Relaxed structures from a DFT study of Te on Si's site at the Lomer edge dislocation in Si (Fd-3m)

They can include metastable forms and reference structures, such as a clean host or a free molecule. Learned potentials proposed many of the starting structures, and made any amorphous part.

The defect in the dipole's cell (Si559Te, charge +2), relaxed in r2SCAN:
560
Lattice="19.118 -19.3038 -1.9265 19.1181 19.3038 1.9234 0 0 15.3992" pbc="T T T"
Si 19.209 -17.245 0
Si 21.223 -15.862 -0.002
Si 17.4 -15.838 -0.001
Si 15.894 -11.681 -0.002
Si 19.628 -11.739 -0.002
Si 23.47 -11.731 -0.003
Si 12.128 -11.555 -0.001
Si 25.451 -10.368 -0.002
Si 10.197 -10.289 -0.001
Si 14.051 -10.293 -0.002
Si 17.783 -10.32 -0.002
Si 21.551 -10.346 -0.002
Si 8.277 -6.472 0
Si 12.114 -6.472 -0.001
Si 15.82 -6.312 -0.001
Si 19.518 -6.198 -0.001
Si 23.376 -6.177 0.001
Si 31.333 -6.073 0.012
Si 27.361 -6.038 -0.015
Si 10.195 -5.236 -0.001
Si 6.496 -5.021 0
Si 13.895 -5.022 -0.001
Si 17.569 -4.815 -0.001
Si 21.378 -4.806 0.003
Si 25.276 -4.754 0.026
Si 33.374 -4.748 0.009
Si 29.37 -4.62 0.045
Si 9.003 -1.242 -0.001
Si 11.383 -1.243 0
Si 5.419 -0.762 0.001
Si 14.964 -0.762 -0.001
Si 1.556 -0.707 0.001
Si 18.824 -0.705 0.002
Si 22.676 -0.656 0.018
Si 35.93 -0.664 0.001
Si 32.003 -0.543 0.015
Si 26.578 -0.38 0.198
Si 18.86 -18.59 1.924
Si 17.584 -14.483 1.924
Si 21.399 -14.493 1.923
Si 19.536 -13.105 1.923
Si 23.4 -13.132 1.923
Si 15.828 -12.994 1.923
Si 10.197 -9.01 1.924
Si 14.049 -9.01 1.924
Si 17.779 -8.986 1.924
Si 21.545 -8.957 1.923
Si 25.45 -8.93 1.921
Si 29.318 -8.926 1.922
Si 8.265 -7.745 1.924
Si 12.127 -7.745 1.924
Si 15.892 -7.623 1.924
Si 19.622 -7.563 1.924
Si 23.465 -7.574 1.929
Si 27.38 -7.478 1.924
Si 10.195 -3.991 1.924
Si 6.587 -3.72 1.925
Si 13.802 -3.722 1.924
Si 17.378 -3.459 1.924
Si 21.197 -3.436 1.927
Si 25.14 -3.333 1.932
Si 33.488 -3.344 1.929
Si 29.343 -3.098 1.927
Si 8.507 -2.475 1.924
Si 11.882 -2.475 1.925
Si 4.993 -2.095 1.925
Si 15.394 -2.094 1.924
Si 19.183 -2.049 1.925
Si 23.033 -2.015 1.932
Si 35.587 -2.017 1.924
Si 31.596 -1.894 1.931
Si 7.942 1.898 1.925
Si 12.443 1.898 1.925
Si 3.945 2.024 1.925
Si 16.439 2.026 1.925
Si 20.29 2.064 1.93
Si 34.533 2.105 1.926
Si 27.616 2.487 1.936
Si 31.006 2.473 1.924
Si 10.192 3.114 1.925
Si 6.048 3.347 1.924
Si 14.336 3.346 1.925
Si 18.277 3.444 1.925
Si 22.086 3.486 1.934
Si 25.695 3.733 1.923
Si 32.928 3.721 1.921
Si 29.319 3.992 1.92
Si 8.259 7.485 1.924
Si 12.134 7.483 1.925
Si 16.041 7.57 1.925
Si 19.879 7.57 1.925
Si 23.614 7.629 1.925
Si 27.383 7.751 1.924
Si 10.198 8.926 1.926
Si 14.062 8.93 1.926
Si 17.956 8.96 1.925
Si 21.724 8.989 1.925
Si 25.459 9.013 1.923
Si 23.69 12.994 1.923
Si 16.14 13.127 1.929
Si 19.993 13.108 1.925
Si 18.132 14.498 1.927
Si 21.94 14.49 1.925
Si 27.05 -1.907 1.959
Si 24.071 2.138 1.957
Si 19.207 -17.246 3.848
Si 21.223 -15.863 3.847
Si 17.398 -15.84 3.847
Si 15.893 -11.682 3.848
Si 19.629 -11.739 3.848
Si 23.471 -11.729 3.847
Si 12.126 -11.558 3.848
Si 25.452 -10.365 3.848
Si 10.197 -10.29 3.849
Si 14.05 -10.295 3.848
Si 17.782 -10.32 3.848
Si 21.552 -10.345 3.849
Si 8.276 -6.471 3.849
Si 12.115 -6.471 3.848
Si 15.822 -6.311 3.848
Si 19.523 -6.195 3.848
Si 23.389 -6.165 3.848
Si 27.352 -6.028 3.847
Si 31.286 -6.033 3.848
Si 10.195 -5.236 3.849
Si 6.494 -5.021 3.849
Si 13.897 -5.022 3.849
Si 17.572 -4.815 3.848
Si 21.386 -4.807 3.85
Si 9.004 -1.242 3.849
Si 11.384 -1.243 3.849
Si 5.417 -0.763 3.85
Si 14.969 -0.763 3.849
Si 18.836 -0.706 3.85
Si 35.917 -0.664 3.849
Si 7.549 0.548 3.849
Si 12.837 0.548 3.849
Si 3.611 0.671 3.85
Si 16.774 0.672 3.849
Si 20.642 0.716 3.85
Si 34.11 0.769 3.848
Si 28.127 1.243 3.85
Si 30.509 1.24 3.849
Si 10.194 4.575 3.849
Si 6.172 4.744 3.849
Si 14.215 4.743 3.85
Si 33.018 5.022 3.846
Si 29.314 5.238 3.847
Si 8.233 6.039 3.849
Si 23.678 6.316 3.849
Si 27.395 6.474 3.847
Si 31.236 6.472 3.845
Si 21.73 10.323 3.849
Si 25.461 10.296 3.848
Si 23.618 11.683 3.849
Si 22.128 15.846 3.849
Si 20.32 17.254 3.849
Si 25.284 -4.742 3.851
Si 33.349 -4.742 3.851
Si 29.318 -4.571 3.851
Si 1.55 -0.707 3.85
Si 22.706 -0.66 3.854
Si 26.651 -0.529 3.866
Si 31.977 -0.54 3.853
Si 24.511 0.774 3.855
Si 18.106 4.813 3.851
Si 21.915 4.835 3.857
Si 25.608 5.031 3.851
Si 12.154 6.037 3.85
Si 16.107 6.17 3.851
Si 19.965 6.208 3.852
Si 17.965 10.347 3.851
Si 14.076 10.358 3.855
Si 16.049 11.73 3.855
Si 19.886 11.744 3.851
Si 12.15 11.801 3.867
Si 18.308 15.869 3.851
Si 18.86 -18.59 5.772
Si 17.584 -14.483 5.771
Si 21.4 -14.492 5.772
Si 19.535 -13.105 5.772
Si 23.4 -13.131 5.772
Si 15.828 -12.994 5.773
Si 10.196 -9.01 5.773
Si 14.049 -9.01 5.772
Si 17.78 -8.985 5.773
Si 21.549 -8.953 5.772
Si 25.449 -8.929 5.772
Si 29.315 -8.922 5.772
Si 8.265 -7.745 5.774
Si 12.127 -7.745 5.773
Si 15.892 -7.623 5.773
Si 19.624 -7.562 5.772
Si 23.468 -7.568 5.772
Si 27.378 -7.48 5.772
Si 10.195 -3.99 5.774
Si 6.587 -3.72 5.774
Si 13.803 -3.721 5.773
Si 17.381 -3.459 5.772
Si 21.205 -3.434 5.772
Si 25.153 -3.337 5.772
Si 33.476 -3.341 5.772
Si 29.322 -3.102 5.772
Si 8.507 -2.475 5.773
Si 11.883 -2.476 5.774
Si 4.992 -2.095 5.774
Si 15.396 -2.095 5.773
Si 19.188 -2.051 5.773
Si 23.045 -2.019 5.772
Si 35.58 -2.018 5.772
Si 27.054 -1.9 5.772
Si 31.58 -1.895 5.772
Si 7.942 1.898 5.774
Si 12.444 1.898 5.774
Si 3.944 2.024 5.774
Si 16.443 2.025 5.773
Si 20.298 2.061 5.773
Si 24.093 2.112 5.773
Si 34.53 2.103 5.771
Si 27.624 2.482 5.772
Si 31.006 2.478 5.772
Si 10.193 3.113 5.774
Si 6.048 3.346 5.774
Si 14.338 3.345 5.774
Si 18.282 3.441 5.773
Si 22.104 3.47 5.773
Si 25.701 3.725 5.773
Si 32.928 3.721 5.771
Si 29.317 3.992 5.772
Si 8.259 7.486 5.774
Si 12.132 7.486 5.774
Si 16.041 7.57 5.776
Si 19.876 7.573 5.774
Si 23.615 7.629 5.773
Si 27.384 7.749 5.772
Si 10.194 8.929 5.775
Si 14.062 8.93 5.78
Si 17.954 8.961 5.776
Si 21.725 8.989 5.774
Si 25.46 9.012 5.773
Si 23.686 12.996 5.773
Si 16.123 13.136 5.776
Si 19.985 13.111 5.774
Si 18.121 14.499 5.775
Si 21.935 14.49 5.774
Si 19.209 -17.245 7.696
Si 21.224 -15.862 7.696
Si 17.4 -15.838 7.696
Si 15.894 -11.681 7.697
Si 19.629 -11.739 7.696
Si 23.471 -11.729 7.697
Si 12.128 -11.556 7.697
Si 25.452 -10.365 7.696
Si 10.197 -10.29 7.698
Si 14.051 -10.293 7.697
Si 17.783 -10.32 7.697
Si 21.551 -10.345 7.695
Si 8.276 -6.471 7.698
Si 12.115 -6.471 7.698
Si 15.822 -6.311 7.697
Si 19.523 -6.195 7.696
Si 23.389 -6.165 7.696
Si 27.352 -6.028 7.697
Si 31.286 -6.033 7.696
Si 10.195 -5.236 7.698
Si 6.494 -5.021 7.698
Si 13.896 -5.022 7.698
Si 17.572 -4.815 7.697
Si 21.386 -4.807 7.695
Si 25.284 -4.742 7.693
Si 33.349 -4.742 7.694
Si 29.318 -4.57 7.693
Si 9.004 -1.242 7.698
Si 11.384 -1.243 7.698
Si 5.417 -0.763 7.699
Si 14.969 -0.763 7.697
Si 1.551 -0.707 7.698
Si 18.836 -0.707 7.696
Si 22.705 -0.66 7.691
Si 35.917 -0.664 7.694
Si 26.651 -0.53 7.679
Si 31.977 -0.54 7.691
Si 7.549 0.548 7.698
Si 12.837 0.548 7.698
Si 3.611 0.672 7.699
Si 16.774 0.672 7.697
Si 20.642 0.716 7.695
Si 24.511 0.773 7.691
Si 34.11 0.769 7.695
Si 28.127 1.243 7.693
Si 30.509 1.24 7.695
Si 10.193 4.575 7.698
Si 6.172 4.744 7.698
Si 14.215 4.743 7.698
Si 18.108 4.811 7.697
Si 21.917 4.833 7.69
Si 25.608 5.032 7.693
Si 33.019 5.022 7.696
Si 29.315 5.238 7.696
Si 8.233 6.039 7.698
Si 12.153 6.038 7.698
Si 16.108 6.167 7.698
Si 19.967 6.206 7.695
Si 23.678 6.316 7.697
Si 27.395 6.475 7.697
Si 31.236 6.472 7.697
Si 21.728 10.324 7.697
Si 25.461 10.296 7.697
Si 14.064 10.372 7.699
Si 17.96 10.351 7.699
Si 16.043 11.735 7.699
Si 19.884 11.744 7.698
Si 23.617 11.684 7.697
Si 12.135 11.822 7.699
Si 22.125 15.846 7.698
Si 18.302 15.87 7.699
Si 20.317 17.254 7.698
Si 18.867 -18.587 9.621
Si 17.584 -14.484 9.622
Si 21.399 -14.493 9.622
Si 19.535 -13.105 9.622
Si 23.4 -13.132 9.621
Si 15.829 -12.993 9.622
Si 10.196 -9.01 9.623
Si 14.049 -9.01 9.622
Si 17.779 -8.985 9.622
Si 21.545 -8.957 9.621
Si 25.45 -8.931 9.623
Si 29.318 -8.926 9.622
Si 8.265 -7.745 9.623
Si 12.127 -7.745 9.623
Si 15.892 -7.623 9.622
Si 19.622 -7.563 9.62
Si 23.465 -7.574 9.615
Si 27.38 -7.478 9.619
Si 10.194 -3.991 9.623
Si 6.587 -3.72 9.623
Si 13.802 -3.722 9.622
Si 17.378 -3.459 9.621
Si 21.198 -3.436 9.618
Si 25.14 -3.333 9.611
Si 33.488 -3.344 9.616
Si 29.343 -3.098 9.617
Si 8.507 -2.475 9.622
Si 11.882 -2.475 9.623
Si 4.993 -2.095 9.623
Si 15.394 -2.095 9.622
Si 19.184 -2.049 9.621
Si 23.033 -2.015 9.612
Si 35.587 -2.017 9.619
Si 27.05 -1.908 9.585
Si 31.596 -1.894 9.613
Si 7.942 1.898 9.623
Si 12.443 1.898 9.623
Si 3.945 2.025 9.623
Si 16.439 2.026 9.621
Si 20.291 2.063 9.616
Si 24.071 2.138 9.589
Si 34.533 2.105 9.616
Si 27.616 2.488 9.607
Si 31.006 2.473 9.619
Si 10.192 3.114 9.623
Si 6.048 3.347 9.623
Si 14.336 3.346 9.623
Si 18.278 3.443 9.622
Si 22.087 3.485 9.614
Si 25.695 3.733 9.621
Si 32.928 3.721 9.622
Si 29.319 3.992 9.623
Si 8.259 7.486 9.623
Si 12.132 7.485 9.623
Si 16.041 7.57 9.621
Si 19.879 7.569 9.621
Si 23.614 7.629 9.62
Si 27.383 7.751 9.62
Si 10.195 8.929 9.622
Si 14.062 8.93 9.618
Si 17.956 8.959 9.621
Si 21.724 8.989 9.621
Si 25.459 9.013 9.621
Si 23.686 12.995 9.622
Si 16.123 13.137 9.622
Si 19.985 13.111 9.622
Si 18.122 14.499 9.622
Si 21.935 14.49 9.622
Si 26.578 -0.38 11.347
Si 19.209 -17.246 11.547
Si 21.223 -15.862 11.547
Si 17.399 -15.838 11.547
Si 15.894 -11.681 11.547
Si 19.628 -11.739 11.547
Si 23.47 -11.731 11.546
Si 12.127 -11.556 11.548
Si 25.451 -10.368 11.545
Si 10.196 -10.289 11.548
Si 14.051 -10.293 11.547
Si 17.783 -10.319 11.547
Si 21.551 -10.346 11.546
Si 8.277 -6.472 11.548
Si 12.114 -6.472 11.548
Si 15.82 -6.312 11.547
Si 19.517 -6.198 11.545
Si 23.376 -6.177 11.542
Si 31.332 -6.072 11.533
Si 10.195 -5.235 11.548
Si 6.496 -5.021 11.548
Si 13.895 -5.022 11.547
Si 17.568 -4.814 11.546
Si 21.378 -4.806 11.542
Si 25.275 -4.754 11.518
Si 33.374 -4.748 11.535
Si 29.369 -4.62 11.499
Si 9.003 -1.243 11.547
Si 11.383 -1.243 11.548
Si 5.419 -0.763 11.548
Si 14.964 -0.762 11.546
Si 1.555 -0.707 11.547
Si 18.824 -0.706 11.544
Si 22.676 -0.657 11.527
Si 35.929 -0.664 11.542
Si 32.002 -0.543 11.528
Si 7.55 0.549 11.548
Si 12.834 0.549 11.548
Si 3.613 0.672 11.548
Si 16.767 0.675 11.546
Si 20.624 0.724 11.544
Si 24.439 0.828 11.525
Si 34.125 0.774 11.543
Si 30.527 1.236 11.549
Si 10.194 4.575 11.548
Si 6.172 4.744 11.548
Si 14.215 4.743 11.548
Si 18.107 4.813 11.547
Si 21.917 4.834 11.544
Si 25.605 5.037 11.543
Si 33.019 5.024 11.546
Si 29.314 5.242 11.545
Si 8.234 6.039 11.547
Si 12.154 6.037 11.547
Si 16.107 6.17 11.547
Si 19.966 6.207 11.547
Si 23.675 6.32 11.546
Si 27.394 6.478 11.546
Si 31.236 6.474 11.546
Si 17.966 10.346 11.546
Si 21.73 10.322 11.547
Si 25.46 10.296 11.546
Si 14.076 10.359 11.543
Si 16.05 11.73 11.543
Si 19.886 11.743 11.546
Si 23.618 11.684 11.546
Si 12.15 11.801 11.53
Si 22.128 15.846 11.547
Si 18.308 15.869 11.546
Si 20.32 17.254 11.546
Si 27.361 -6.038 11.558
Si 28.143 1.282 11.551
Si 18.867 -18.587 13.474
Si 17.584 -14.484 13.473
Si 21.399 -14.493 13.472
Si 19.535 -13.105 13.472
Si 23.4 -13.132 13.472
Si 15.829 -12.993 13.472
Si 10.196 -9.01 13.473
Si 14.049 -9.01 13.472
Si 17.78 -8.985 13.472
Si 21.546 -8.956 13.472
Si 25.448 -8.936 13.472
Si 29.323 -8.932 13.472
Si 8.265 -7.744 13.473
Si 12.127 -7.745 13.473
Si 15.892 -7.622 13.472
Si 19.623 -7.562 13.472
Si 23.467 -7.573 13.471
Si 27.382 -7.493 13.471
Si 10.193 -3.992 13.473
Si 6.59 -3.723 13.473
Si 13.797 -3.724 13.473
Si 17.364 -3.463 13.472
Si 21.156 -3.448 13.472
Si 24.919 -3.44 13.472
Si 33.568 -3.378 13.472
Si 29.746 -3.342 13.471
Si 8.507 -2.474 13.473
Si 11.879 -2.475 13.473
Si 4.998 -2.093 13.474
Si 15.386 -2.093 13.472
Si 19.161 -2.044 13.473
Si 22.954 -1.987 13.472
Si 35.626 -2.014 13.471
Te 27.025 -1.879 13.472
Si 31.718 -1.89 13.471
Si 7.942 1.898 13.473
Si 12.443 1.898 13.473
Si 3.945 2.025 13.474
Si 16.439 2.026 13.473
Si 20.291 2.064 13.472
Si 24.078 2.141 13.473
Si 34.532 2.104 13.471
Si 27.612 2.502 13.471
Si 31.006 2.479 13.471
Si 10.192 3.114 13.473
Si 6.048 3.347 13.473
Si 14.336 3.347 13.473
Si 18.277 3.445 13.473
Si 22.089 3.485 13.473
Si 25.692 3.745 13.472
Si 32.93 3.724 13.471
Si 29.318 3.998 13.471
Si 8.259 7.485 13.473
Si 12.134 7.483 13.473
Si 16.042 7.569 13.473
Si 19.879 7.57 13.473
Si 23.613 7.629 13.472
Si 27.383 7.751 13.472
Si 10.198 8.925 13.471
Si 14.063 8.93 13.471
Si 17.956 8.96 13.473
Si 21.724 8.989 13.472
Si 25.458 9.013 13.472
Si 23.689 12.994 13.472
Si 16.141 13.126 13.469
Si 19.993 13.107 13.472
Si 18.132 14.498 13.47
Si 21.94 14.49 13.471
Si 7.55 0.549 15.399
Si 12.834 0.549 15.398
Si 3.614 0.672 15.399
Si 16.767 0.675 15.399
Si 20.624 0.725 15.401
Si 24.438 0.829 15.42
Si 34.125 0.774 15.399
Si 30.528 1.236 15.394
Si 28.144 1.282 15.391
Si 10.194 4.574 15.398
Si 6.172 4.744 15.398
Si 14.215 4.743 15.399
Si 18.106 4.813 15.399
Si 21.917 4.833 15.402
Si 25.605 5.037 15.401
Si 33.019 5.024 15.396
Si 29.314 5.242 15.398
Si 8.234 6.038 15.398
Si 12.155 6.037 15.398
Si 16.107 6.17 15.399
Si 19.966 6.206 15.399
Si 23.675 6.32 15.399
Si 27.394 6.478 15.397
Si 31.236 6.474 15.396
Si 17.965 10.348 15.399
Si 21.73 10.322 15.398
Si 25.46 10.296 15.397
Si 14.074 10.36 15.398
Si 16.049 11.733 15.399
Si 19.886 11.744 15.398
Si 23.618 11.684 15.397
Si 12.148 11.806 15.398
Si 22.136 15.842 15.398
Si 18.332 15.859 15.398
Si 20.331 17.256 15.397
